Relaxed structures: Ag(001) on Ti2N(101) (anti-rutile structure)

The metal film is strained to fit the substrate, and the learned potential PET-MAD placed it. DFT then relaxed the substrate's upper half and the film's two nearest planes, with the rest of the film rigid.

The substrate's slab alone (24 N and 48 Ti atoms), relaxed in r2SCAN+rVV10:
72
Lattice="-5.7764 0 0 0 -14.7748 0 0 0 28.1345" pbc="T T F"
Ti -4.244 -11.367 5.503
Ti -1.361 -10.8 5.5
Ti -4.244 -6.443 5.503
Ti -1.361 -5.875 5.5
Ti -4.244 -1.518 5.503
Ti -1.361 -0.95 5.5
N -3.103 -14.718 5.941
N -0.214 -12.368 5.941
N -3.103 -9.793 5.941
N -0.214 -7.443 5.941
N -3.103 -4.868 5.941
N -0.214 -2.518 5.941
Ti -4.846 -13.869 6.745
Ti -1.957 -13.219 6.743
Ti -4.846 -8.944 6.745
Ti -1.957 -8.294 6.743
Ti -4.846 -4.019 6.745
Ti -1.957 -3.369 6.743
Ti -0.134 -11.336 7.863
Ti -3.022 -10.827 7.863
Ti -0.134 -6.412 7.863
Ti -3.022 -5.902 7.863
Ti -0.134 -1.486 7.863
Ti -3.022 -0.977 7.863
N -4.722 -14.768 8.602
N -1.834 -12.32 8.602
N -4.722 -9.843 8.602
N -1.834 -7.395 8.602
N -4.722 -4.918 8.602
N -1.834 -2.47 8.602
Ti -0.598 -13.774 9.362
Ti -3.486 -13.313 9.362
Ti -0.598 -8.849 9.362
Ti -3.486 -8.388 9.362
Ti -0.598 -3.924 9.362
Ti -3.486 -3.463 9.362
Ti -1.754 -11.331 10.425
Ti -4.642 -10.833 10.425
Ti -1.754 -6.406 10.425
Ti -4.642 -5.908 10.425
Ti -1.754 -1.481 10.425
Ti -4.642 -0.983 10.425
N -3.422 -12.307 11.173
N -0.534 -9.856 11.172
N -3.422 -7.383 11.173
N -0.534 -4.931 11.172
N -3.422 -2.458 11.173
N -0.534 -0.007 11.172
Ti -2.249 -13.817 11.903
Ti -5.137 -13.272 11.903
Ti -2.249 -8.892 11.903
Ti -5.137 -8.347 11.903
Ti -2.249 -3.967 11.903
Ti -5.137 -3.422 11.903
Ti -3.288 -11.422 13.038
Ti -0.4 -10.742 13.037
Ti -3.288 -6.497 13.038
Ti -0.4 -5.817 13.037
Ti -3.288 -1.572 13.038
Ti -0.4 -0.892 13.037
N -5.045 -12.254 13.834
N -2.157 -9.911 13.834
N -5.045 -7.329 13.834
N -2.157 -4.986 13.834
N -5.045 -2.404 13.834
N -2.157 -0.061 13.834
Ti -3.919 -13.844 14.258
Ti -1.034 -13.243 14.257
Ti -3.919 -8.919 14.258
Ti -1.034 -8.319 14.257
Ti -3.919 -3.994 14.258
Ti -1.034 -3.393 14.257

The strained film alone (40 Ag atoms), relaxed in r2SCAN+rVV10:
40
Lattice="-5.7764 0 0 0 -14.7748 0 0 0 28.1345" pbc="T T F"
Ag -5.663 -12.94 16.376
Ag -2.774 -12.94 16.376
Ag -5.663 -9.985 16.376
Ag -2.774 -9.985 16.376
Ag -5.663 -7.03 16.376
Ag -2.774 -7.03 16.376
Ag -5.663 -4.075 16.376
Ag -2.774 -4.075 16.376
Ag -5.663 -1.12 16.376
Ag -2.774 -1.12 16.376
Ag -4.218 -14.417 18.343
Ag -1.33 -14.417 18.343
Ag -4.218 -11.462 18.343
Ag -1.33 -11.462 18.343
Ag -4.218 -8.507 18.343
Ag -1.33 -8.507 18.343
Ag -4.218 -5.552 18.343
Ag -1.33 -5.552 18.343
Ag -4.218 -2.597 18.343
Ag -1.33 -2.597 18.343
Ag -5.659 -12.938 20.342
Ag -2.771 -12.938 20.342
Ag -5.659 -9.983 20.342
Ag -2.771 -9.983 20.342
Ag -5.659 -7.028 20.342
Ag -2.771 -7.028 20.342
Ag -5.659 -4.073 20.342
Ag -2.771 -4.073 20.342
Ag -5.659 -1.118 20.342
Ag -2.771 -1.118 20.342
Ag -4.215 -14.415 22.38
Ag -1.327 -14.415 22.38
Ag -4.215 -11.46 22.38
Ag -1.327 -11.46 22.38
Ag -4.215 -8.505 22.38
Ag -1.327 -8.505 22.38
Ag -4.215 -5.55 22.38
Ag -1.327 -5.55 22.38
Ag -4.215 -2.595 22.38
Ag -1.327 -2.595 22.38
